Relaxed structures from a DFT study of these cases:
- interstitial Co in Ni2Al3 (P-3m1)
- Co on Al's site in Ni2Al3 (P-3m1)
- Co on Ni's site in Ni2Al3 (P-3m1)

They can include metastable forms and reference structures, such as a clean host or a free molecule. Learned potentials proposed many of the starting structures, and made any amorphous part.

A periodic cell (Al108CoNi72, net moment 1.5 μB), relaxed in r2SCAN:
181
Lattice="0 0 14.5981 0 13.878 4.866 -12.0187 6.939 -4.866" pbc="T T T"
Al -8.004 4.621 -3.158
Al -9.965 8.125 -3.175
Al -9.965 5.753 -1.691
Ni -2.014 1.163 -0.731
Ni -8.011 4.625 -0.71
Ni -4.006 4.625 -0.711
Ni -10.045 8.079 -0.726
Ni -6.008 8.097 -0.71
Ni -8.011 11.566 -0.71
Ni -10.017 15.035 -0.711
Al -6.009 3.47 0
Al -8.011 6.942 0.002
Al -4.006 6.939 0
Al -10.013 10.408 0.002
Al -6.01 10.408 0
Al -8.012 13.878 0
Ni -4.007 2.314 0.71
Ni -10.004 5.776 0.731
Ni -6.011 5.782 0.711
Ni -8.018 9.249 0.707
Ni -10.017 12.721 0.711
Al -2.053 1.186 1.691
Al -8.006 4.622 1.717
Al -4.007 4.629 1.711
Al 0 4.636 1.708
Al -10.01 8.099 1.714
Al -6.01 8.093 1.711
Al -2.004 8.095 1.71
Al -8.015 11.566 1.711
Al -4.006 11.565 1.712
Al -10.013 15.032 1.711
Al -6.01 15.034 1.71
Co 0 0 2.433
Al -4.015 2.318 3.158
Al 0 2.371 3.175
Al -10.015 5.782 3.161
Al -6.009 5.783 3.156
Al -2.006 5.785 3.155
Al -8.013 9.252 3.154
Al -4.004 9.251 3.155
Al -10.015 12.722 3.156
Al -6.009 12.724 3.155
Al -8.012 16.188 3.155
Ni -1.974 1.14 4.14
Ni 0 11.552 4.135
Ni -8.011 4.625 4.157
Ni -4.008 4.627 4.156
Ni 0 4.627 4.156
Ni -10.015 8.096 4.154
Ni -6.009 8.097 4.152
Ni -2.002 8.096 4.155
Ni -8.011 11.565 4.152
Ni -4 11.568 4.159
Ni -10.016 15.033 4.156
Ni -6.008 15.035 4.155
Al -6.009 3.469 4.866
Al -2.006 3.469 4.868
Al -8.011 6.939 4.866
Al -4.006 6.939 4.866
Al 0 6.939 4.866
Al -10.015 10.41 4.866
Al -6.009 10.409 4.866
Al -2.006 10.409 4.864
Al -8.013 13.878 4.866
Al -4.007 13.875 4.864
Al -10.017 17.345 4.868
Al 0 0 4.96
Ni -4 2.31 5.573
Ni 0 2.326 5.597
Ni -10.015 5.782 5.578
Ni -6.009 5.781 5.58
Ni -2.002 5.782 5.577
Ni -8.011 9.253 5.575
Ni -4.008 9.251 5.576
Ni 0 9.251 5.576
Ni -10.017 12.723 5.58
Ni -6.011 12.72 5.576
Ni -1.974 12.738 5.593
Ni -8.012 16.192 5.577
Al -2.009 1.16 6.58
Al -8.013 4.626 6.578
Al -4.004 4.627 6.577
Al 0 4.633 6.583
Al -10.015 8.096 6.571
Al -6.009 8.095 6.576
Al -2.006 8.093 6.577
Al 0 11.507 6.557
Al -8.013 11.566 6.576
Al -4.015 11.56 6.574
Al -10.014 15.036 6.577
Al -6.013 15.033 6.577
Al -4.006 2.313 8.02
Al 0 2.314 8.027
Al -10.01 5.779 8.018
Al -6.01 5.785 8.021
Al -2.004 5.783 8.022
Al -4.007 9.249 8.021
Al 0 9.242 8.024
Al -8.006 9.256 8.016
Al -10.014 12.72 8.021
Al -6.013 12.723 8.021
Al -2.053 12.692 8.041
Al -8.013 16.19 8.022
Ni -2.004 1.157 9.02
Ni -8.018 4.629 9.025
Ni -4.008 4.626 9.018
Ni 0 4.627 9.023
Ni -10.004 8.102 9.001
Ni -6.011 8.096 9.021
Ni -2.003 8.094 9.022
Ni -8.012 11.564 9.021
Ni -4.007 11.564 9.022
Ni 0 11.598 9.006
Ni -10.017 15.033 9.018
Ni -6.011 15.036 9.022
Al 0 0 9.732
Al -6.01 3.47 9.732
Al -2.004 3.471 9.732
Al -8.011 6.936 9.73
Al -4.006 6.939 9.732
Al 0 6.939 9.732
Al -10.017 10.411 9.73
Al -6.009 10.409 9.732
Al -2.001 10.406 9.734
Al -8.013 13.878 9.732
Al -4.007 13.881 9.734
Al -10.015 17.346 9.732
Ni -4.007 2.314 10.441
Ni 0 2.314 10.444
Ni -6.008 5.781 10.442
Ni -2.002 5.784 10.446
Ni -8.011 9.253 10.442
Ni -4.006 9.253 10.443
Ni 0 9.259 10.439
Ni -10.016 12.723 10.442
Ni -6.008 12.721 10.443
Ni -8.011 16.191 10.446
Ni -10.045 5.799 10.459
Ni -2.014 12.715 10.463
Al -2.004 1.157 11.437
Al -4.006 4.627 11.442
Al 0 4.626 11.444
Al -6.006 8.094 11.443
Al -2.005 8.097 11.443
Al -8.012 11.568 11.443
Al -4.012 11.561 11.449
Al 0 11.559 11.446
Al -10.015 15.034 11.442
Al -6.009 15.032 11.443
Al -4.012 2.317 12.882
Al 0 2.319 12.884
Al -6.006 5.784 12.887
Al -2.005 5.781 12.887
Al -8.004 9.257 12.89
Al -4.006 9.251 12.888
Al 0 9.252 12.886
Al -10.013 12.724 12.887
Al -6.01 12.722 12.888
Al -2.004 12.721 12.893
Al -8.015 16.19 12.887
Ni 0 4.619 13.891
Ni -2.002 8.094 13.884
Ni -4.007 11.564 13.889
Ni 0 11.564 13.886
Ni -6.01 15.036 13.884
Al 0 0 14.504
Al -2.001 3.472 14.596
Al 0 6.939 14.598
Al -2.004 10.407 14.598
Al -4.008 13.878 14.598
Al -10.013 17.348 14.596
Ni 0 2.28 15.325
Ni -2.003 5.784 15.308
Ni -4.008 9.252 15.312
Ni 0 9.251 15.307
Ni -6.01 12.72 15.312
Ni -2.004 12.721 15.31
Ni -8.011 16.19 15.308
Al 0 11.564 16.303
Al 0 9.245 17.748
Al -2.009 12.718 17.75

A periodic cell (Al107CoNi72, net moment 2.4 μB), relaxed in r2SCAN:
180
Lattice="0 0 14.5981 0 13.878 4.866 -12.0187 6.939 -4.866" pbc="T T T"
Al -8.019 4.63 -3.158
Al -10.045 8.078 -3.162
Al -10.007 5.778 -1.706
Ni -1.996 1.152 -0.714
Ni -8.009 4.624 -0.709
Ni -4.008 4.626 -0.712
Ni -10.019 8.093 -0.714
Ni -6.01 8.096 -0.712
Ni -8.013 11.564 -0.712
Ni -10.016 15.033 -0.712
Co 0 0 0
Al -6.006 3.467 0
Al -2.003 3.469 0
Al -8.012 6.939 0.001
Al -4.006 6.939 0
Al -10.016 10.409 0.001
Al -6.009 10.409 0
Al -8.013 13.878 0
Al -10.016 17.348 0
Ni -4.003 2.311 0.712
Ni -10.015 5.782 0.714
Ni -6.009 5.782 0.712
Ni -8.013 9.252 0.709
Ni -10.016 12.722 0.712
Al -1.973 1.139 1.704
Al -8.012 4.626 1.713
Al -4.005 4.623 1.711
Al 0 4.618 1.708
Al -10.015 8.096 1.71
Al -6.008 8.095 1.711
Al -2.002 8.097 1.712
Al -8.012 11.566 1.711
Al -3.995 11.571 1.716
Al -10.017 15.037 1.711
Al -6.008 15.034 1.712
Al -3.995 2.307 3.15
Al 0 2.323 3.16
Al -10.015 5.782 3.156
Al -6.008 5.783 3.155
Al -2.002 5.781 3.154
Al -8.012 9.252 3.153
Al -4.005 9.255 3.155
Al -10.015 12.723 3.155
Al -6.006 12.721 3.155
Al -8.013 16.192 3.154
Ni -2 1.154 4.152
Ni -8.013 4.626 4.157
Ni -4.006 4.625 4.154
Ni 0 4.63 4.157
Ni -10.015 8.096 4.152
Ni -6.009 8.096 4.154
Ni -2.003 8.094 4.155
Ni -8.011 11.565 4.154
Ni -4.003 11.567 4.154
Ni 0 11.573 4.153
Ni -10.016 15.035 4.154
Ni -6.01 15.035 4.155
Al 0 0 4.865
Al -6.009 3.47 4.866
Al -2.003 3.47 4.867
Al -8.012 6.939 4.865
Al -4.006 6.939 4.866
Al 0 6.943 4.866
Al -10.015 10.409 4.865
Al -6.006 10.411 4.866
Al -2.003 10.409 4.866
Al -8.012 13.878 4.866
Al -4.006 13.878 4.866
Al -10.015 17.347 4.867
Ni -4.006 2.313 5.575
Ni 0 2.313 5.58
Ni -10.019 5.785 5.58
Ni -6.01 5.782 5.578
Ni -2.002 5.783 5.578
Ni -8.009 9.254 5.575
Ni -4.008 9.252 5.578
Ni 0 9.255 5.578
Ni -10.016 12.721 5.578
Ni -6.01 12.721 5.578
Ni -1.996 12.726 5.58
Ni -8.011 16.191 5.578
Al -2.003 1.157 6.576
Al -8.024 4.632 6.582
Al -4.007 4.627 6.577
Al 0 4.627 6.579
Al -10.007 8.1 6.572
Al -6.011 8.095 6.578
Al -2.001 8.098 6.577
Al -8.013 11.564 6.578
Al -3.999 11.569 6.574
Al 0 11.599 6.57
Al -10.015 15.033 6.577
Al -6.006 15.035 6.577
Al -4.007 2.313 8.019
Al 0 2.313 8.022
Al -10.045 5.8 8.028
Al -6.012 5.782 8.021
Al -2.004 5.784 8.021
Al -8.019 9.248 8.024
Al -4.005 9.253 8.02
Al 0 9.265 8.016
Al -10.017 12.719 8.021
Al -6.008 12.722 8.02
Al -2.012 12.717 8.026
Al -8.012 16.19 8.021
Ni -2.003 1.157 9.018
Ni -8.015 4.628 9.02
Ni -4.007 4.626 9.02
Ni 0 4.626 9.023
Ni -10.023 8.091 9.019
Ni -6.008 8.096 9.021
Ni -2.002 8.096 9.02
Ni -8.011 11.565 9.021
Ni -4.01 11.563 9.023
Ni 0 11.569 9.018
Ni -10.016 15.034 9.02
Ni -6.008 15.035 9.02
Al 0 0 9.733
Al -6.013 3.472 9.732
Al -2.003 3.47 9.731
Al -8.013 6.939 9.732
Al -4.006 6.939 9.732
Al 0 6.939 9.732
Al -10.016 10.408 9.732
Al -6.013 10.406 9.732
Al -2.003 10.408 9.733
Al -8.013 13.878 9.732
Al -4.006 13.878 9.733
Al -10.016 17.347 9.731
Ni -4.01 2.315 10.441
Ni 0 2.309 10.446
Ni -10.023 5.787 10.446
Ni -6.008 5.782 10.444
Ni -2.002 5.782 10.444
Ni -8.015 9.25 10.444
Ni -4.007 9.252 10.444
Ni 0 9.252 10.442
Ni -10.016 12.723 10.444
Ni -6.01 12.721 10.444
Ni -2.003 12.721 10.446
Ni -8.013 16.192 10.444
Al -2.012 1.161 11.438
Al -4.005 4.625 11.444
Al 0 4.613 11.448
Al -6.012 8.096 11.443
Al -2.004 8.094 11.443
Al -8.014 11.562 11.443
Al -4.007 11.565 11.445
Al 0 11.565 11.442
Al -10.016 15.036 11.444
Al -6.011 15.034 11.443
Al -3.999 2.309 12.89
Al 0 2.279 12.894
Al -6.011 5.783 12.886
Al -2.001 5.78 12.887
Al -8.024 9.246 12.882
Al -4.007 9.251 12.887
Al 0 9.251 12.885
Al -10.016 12.72 12.886
Al -6.011 12.722 12.887
Al -2.003 12.721 12.888
Al -8.014 16.194 12.887
Ni 0 4.623 13.886
Ni -2.002 8.095 13.886
Ni -4.006 11.565 13.889
Ni 0 11.565 13.884
Ni -6.01 15.035 13.886
Al 0 6.935 14.598
Al -2.003 10.408 14.597
Al -4.006 13.878 14.597
Ni 0 2.305 15.312
Ni -2.003 5.784 15.31
Ni 0 9.248 15.307
Ni -4.006 9.253 15.31
Ni -6.008 12.721 15.31
Ni -2 12.724 15.312
Ni -8.011 16.191 15.31
Al 0 11.555 16.304
Al 0 9.26 17.756
Al -1.973 12.739 17.76

A periodic cell (Al107CoNi72, net moment 2.4 μB), relaxed in r2SCAN:
180
Lattice="0 0 14.5981 0 13.878 4.866 -12.0187 6.939 -4.866" pbc="T T T"
Al -8.012 4.625 -3.155
Al -10.065 8.124 -3.139
Al -10.011 5.782 -1.715
Ni -2.003 1.156 -0.71
Ni -8.011 4.627 -0.712
Ni -4.008 4.627 -0.712
Ni -10.025 8.101 -0.71
Ni -6.009 8.094 -0.712
Ni -8.009 11.567 -0.711
Ni -10.017 15.036 -0.712
Al -6.009 3.468 0.001
Al -8.019 6.943 -0.003
Al -4.005 6.939 0.001
Al -10.022 10.405 -0.048
Al -6.011 10.408 0
Al -8.014 13.877 0
Al -10.015 17.349 0.001
Ni -4.004 2.313 0.713
Ni -10.019 5.787 0.709
Ni -6.01 5.783 0.71
Ni -8.018 9.253 0.709
Ni -10.018 12.716 0.709
Al -1.954 1.185 1.727
Al -8.014 4.629 1.71
Al -4.003 4.624 1.713
Al 0 4.569 1.727
Al -10.021 8.099 1.715
Al -6.013 8.095 1.71
Al -2.004 8.096 1.711
Al -8.019 11.561 1.708
Al -4.007 11.566 1.711
Al -10.017 15.031 1.71
Al -6.009 15.034 1.711
Co 0 2.313 3.174
Al -10.016 5.784 3.154
Al -6.009 5.783 3.154
Al -2.001 5.787 3.151
Al -8.014 9.251 3.154
Al -4.007 9.252 3.155
Al -10.017 12.721 3.154
Al -6.009 12.721 3.154
Al -8.013 16.19 3.155
Ni -1.994 1.162 4.156
Ni -8.013 4.625 4.154
Ni -4.01 4.628 4.155
Ni 0 4.615 4.156
Ni -10.014 8.095 4.16
Ni -6.009 8.096 4.154
Ni -2.002 8.097 4.154
Ni -8.013 11.565 4.154
Ni -4.007 11.566 4.155
Ni 0 11.563 4.154
Ni -10.015 15.035 4.154
Ni -6.009 15.033 4.155
Al 0 0.008 4.818
Al -1.996 3.466 4.818
Al -6.007 3.469 4.866
Al -8.011 6.938 4.867
Al -4.005 6.938 4.866
Al 0 6.931 4.863
Al -10.016 10.408 4.865
Al -6.009 10.408 4.866
Al -2.004 10.41 4.867
Al -8.013 13.878 4.866
Al -4.001 13.881 4.882
Al -10.016 17.35 4.866
Ni -4.001 2.314 5.575
Ni 0 2.313 5.587
Ni -10.016 5.782 5.578
Ni -6.009 5.782 5.577
Ni -2.001 5.777 5.575
Ni -8.013 9.252 5.578
Ni -4.006 9.251 5.577
Ni 0 9.251 5.576
Ni -10.015 12.721 5.578
Ni -6.009 12.722 5.577
Ni -2.002 12.723 5.579
Ni -8.013 16.192 5.577
Al -1.998 1.16 6.581
Al -8.012 4.627 6.577
Al -3.999 4.622 6.574
Al 0 4.62 6.581
Al -10.015 8.095 6.58
Al -6.01 8.095 6.577
Al -2.001 8.092 6.576
Al -8.013 11.565 6.578
Al -4.007 11.564 6.577
Al 0 11.568 6.579
Al -10.016 15.035 6.577
Al -6.011 15.035 6.577
Al -4.005 2.312 8.02
Al 0 2.313 8.021
Al -10.013 5.784 8.023
Al -6.009 5.782 8.02
Al -2.002 5.782 8.02
Al -8.012 9.249 8.023
Al -4.006 9.251 8.021
Al 0 9.252 8.02
Al -10.018 12.723 8.023
Al -6.009 12.722 8.02
Al -2.008 12.721 8.017
Al -8.013 16.192 8.021
Al -4.009 16.187 8.017
Ni -8.012 4.627 9.021
Ni -4.006 4.626 9.02
Ni 0 4.628 9.026
Ni -10.015 8.095 9.022
Ni -6.01 8.094 9.021
Ni -2.004 8.096 9.02
Ni -8.011 11.566 9.02
Ni -4.008 11.566 9.02
Ni 0 11.561 9.021
Ni -10.017 15.035 9.021
Ni -6.01 15.033 9.02
Al 0 0.001 9.731
Al -6.009 3.469 9.732
Al -2.002 3.469 9.731
Al -8.018 6.942 9.748
Al -4.006 6.939 9.732
Al 0 6.94 9.733
Al -10.014 10.41 9.726
Al -6.01 10.407 9.733
Al -2.003 10.411 9.732
Al -8.014 13.878 9.733
Al -4 13.882 9.729
Al -10.015 17.348 9.732
Ni -4.006 2.313 10.444
Ni 0 2.313 10.443
Ni -10.017 5.784 10.445
Ni -6.01 5.783 10.443
Ni -2.003 5.782 10.444
Ni -8.015 9.252 10.445
Ni -4.005 9.253 10.443
Ni 0 9.253 10.443
Ni -10.017 12.719 10.445
Ni -6.008 12.722 10.443
Ni -2 12.726 10.441
Ni -8.011 16.191 10.443
Al -2.004 1.156 11.446
Al -4.006 4.626 11.444
Al 0 4.627 11.446
Al -6.008 8.096 11.443
Al -2.002 8.096 11.443
Al -8.015 11.563 11.445
Al -4.004 11.568 11.442
Al 0 11.573 11.44
Al -10.015 15.035 11.443
Al -6.006 15.034 11.442
Al 0 2.313 12.889
Al -6.01 5.783 12.886
Al -2.001 5.784 12.889
Al -8.01 9.248 12.883
Al -4.006 9.253 12.887
Al 0 9.252 12.886
Al -10.018 12.726 12.883
Al -6.009 12.722 12.886
Al -2.003 12.723 12.886
Al -8.012 16.191 12.887
Ni 0 4.626 13.888
Ni -2.002 8.096 13.887
Ni -4.006 11.564 13.886
Ni 0 11.566 13.886
Ni -6.01 15.035 13.886
Ni -2.005 15.034 13.892
Al -2.005 3.471 14.592
Al 0 6.933 14.614
Al -2.003 10.409 14.598
Al -4.007 13.877 14.599
Ni 0 2.313 15.303
Ni -2.002 5.78 15.311
Ni -4.008 9.252 15.309
Ni 0 9.252 15.309
Ni -6.01 12.721 15.31
Ni -2.003 12.721 15.31
Ni -8.013 16.19 15.309
Al 0 11.566 16.31
Al 0 9.251 17.752
Al -2.006 12.723 17.755
Al -4.007 16.188 17.755
Al 0 13.876 19.458

A periodic cell (Al108CoNi71), relaxed in r2SCAN:
180
Lattice="0 0 14.5981 0 13.878 4.866 -12.0187 6.939 -4.866" pbc="T T T"
Al -8.012 4.626 -3.154
Al -10.044 8.112 -3.16
Al -10.013 5.789 -1.713
Ni -8.012 4.626 -0.711
Ni -3.997 4.621 -0.709
Ni -10.012 8.093 -0.705
Ni -6.009 8.095 -0.711
Ni -8.014 11.564 -0.711
Ni -10.016 15.035 -0.711
Al 0 0.017 0.032
Al -6.008 3.47 -0.003
Al -1.989 3.461 0.032
Al -8.011 6.938 0.003
Al -10.016 10.408 -0.001
Al -6.01 10.408 -0.001
Al -8.013 13.877 -0.001
Ni -10.015 5.782 0.712
Ni -6.007 5.781 0.712
Ni -8.012 9.252 0.712
Ni -10.015 12.722 0.712
Al -1.974 1.173 1.706
Al -8.012 4.625 1.711
Al -4.005 4.626 1.713
Al 0 4.593 1.706
Al -10.016 8.096 1.713
Al -6.008 8.095 1.711
Al -2.003 8.096 1.712
Al -8.012 11.565 1.711
Al -4.005 11.566 1.712
Al -10.015 15.036 1.711
Al -6.008 15.035 1.712
Al 0 2.313 3.133
Al -10.016 5.782 3.154
Al -6.008 5.782 3.155
Al -1.996 5.782 3.153
Al -8.012 9.252 3.154
Al -4.006 9.253 3.155
Al -10.015 12.722 3.154
Al -6.009 12.722 3.155
Al -8.012 16.191 3.155
Ni -2.009 15.031 4.147
Ni -8.012 4.626 4.154
Ni -4.005 4.625 4.155
Ni 0 4.63 4.161
Ni -10.016 8.096 4.154
Ni -6.009 8.095 4.154
Ni -2.003 8.096 4.155
Ni -8.012 11.565 4.155
Ni -4.007 11.564 4.155
Ni 0 11.575 4.157
Ni -10.016 15.035 4.154
Ni -6.01 15.034 4.155
Al 0 0 4.865
Al -6.008 3.469 4.865
Al -2.003 3.469 4.865
Al -8.013 6.939 4.866
Al -4.005 6.938 4.865
Al 0 6.941 4.869
Al -10.016 10.408 4.865
Al -6.01 10.409 4.866
Al -2.002 10.409 4.863
Al -8.012 13.878 4.866
Al -4.004 13.879 4.868
Al -10.016 17.349 4.865
Ni -4.007 2.313 5.578
Ni 0 2.313 5.568
Ni -10.016 5.782 5.576
Ni -6.01 5.783 5.577
Ni -2.003 5.783 5.578
Ni -8.012 9.253 5.576
Ni -4.006 9.252 5.577
Ni 0 9.254 5.578
Ni -10.015 12.722 5.576
Ni -6.009 12.722 5.578
Ni -2.005 12.718 5.578
Ni -8.012 16.191 5.577
Ni -4.011 16.191 5.578
Al -2.003 1.157 6.579
Al -8.014 4.627 6.578
Al -4.007 4.626 6.577
Al 0 4.626 6.579
Al -10.015 8.095 6.576
Al -6.01 8.096 6.578
Al -2.003 8.097 6.577
Al -8.013 11.564 6.578
Al -4.007 11.565 6.578
Al 0 11.566 6.58
Al -10.016 15.033 6.578
Al -6.01 15.034 6.578
Al -4.007 2.313 8.021
Al 0 2.313 8.021
Al -10.016 5.787 8.022
Al -6.01 5.783 8.021
Al -2.004 5.783 8.021
Al -8.016 9.25 8.022
Al -4.007 9.252 8.021
Al 0 9.254 8.021
Al -10.019 12.719 8.022
Al -6.012 12.72 8.022
Al -2.006 12.728 8.019
Al -8.013 16.191 8.021
Al -4.002 16.185 8.019
Ni -2.003 1.157 9.02
Ni -8.011 4.625 9.021
Ni -4.006 4.626 9.021
Ni 0 4.625 9.02
Ni -10.01 8.092 9.013
Ni -6.008 8.095 9.021
Ni -2.003 8.096 9.02
Ni -8.021 11.56 9.023
Ni -4.006 11.565 9.021
Ni 0 11.567 9.021
Ni -10.016 15.036 9.021
Ni -6.009 15.034 9.021
Ni -2.007 15.032 9.027
Al 0 0 9.731
Al -6.009 3.47 9.732
Al -2.003 3.469 9.731
Al -8.015 6.94 9.734
Al -4.006 6.939 9.732
Al 0 6.939 9.732
Al -6.01 10.409 9.729
Al -2.003 10.41 9.731
Al -8.013 13.877 9.729
Al -4.008 13.877 9.735
Al -10.016 17.348 9.732
Al -10.03 10.4 9.764
Ni -4.007 2.314 10.442
Ni 0 2.313 10.449
Ni -6.01 5.783 10.444
Ni -2.004 5.783 10.442
Ni -8.008 9.252 10.444
Ni -4.006 9.252 10.443
Ni 0 9.252 10.443
Ni -10.013 12.725 10.444
Ni -6.011 12.72 10.444
Ni -2.004 12.721 10.444
Ni -8.013 16.191 10.443
Al -2.004 1.156 11.442
Al -4.005 4.625 11.444
Al 0 4.627 11.442
Al -6.009 8.095 11.444
Al -2.003 8.094 11.444
Al -8.013 11.565 11.446
Al -4.007 11.564 11.443
Al 0 11.565 11.443
Al -10.016 15.035 11.444
Al -6.01 15.034 11.443
Al -4.002 2.311 12.888
Al 0 2.313 12.901
Al -6.006 5.781 12.888
Al -2 5.78 12.888
Al -8.017 9.246 12.885
Al -4.006 9.252 12.887
Al 0 9.251 12.887
Al -10.023 12.721 12.885
Al -6.011 12.721 12.887
Al -2.003 12.721 12.887
Al -8.013 16.192 12.887
Ni 0 4.632 13.879
Ni -2.003 8.097 13.887
Ni -4.007 11.565 13.886
Ni 0 11.565 13.887
Ni -6.01 15.034 13.886
Al -4.006 6.938 14.595
Al 0 6.936 14.601
Al -2.003 10.409 14.598
Al -4.006 13.878 14.598
Al -10.016 17.348 14.595
Co 0 2.313 15.306
Ni -2.005 5.786 15.31
Ni -4.006 9.252 15.309
Ni 0 9.251 15.31
Ni -6.009 12.722 15.309
Ni -2.003 12.721 15.308
Ni -8.013 16.191 15.309
Ni -10.013 19.657 15.31
Al 0 11.566 16.31
Al 0 9.256 17.754
Al -2.003 12.726 17.754
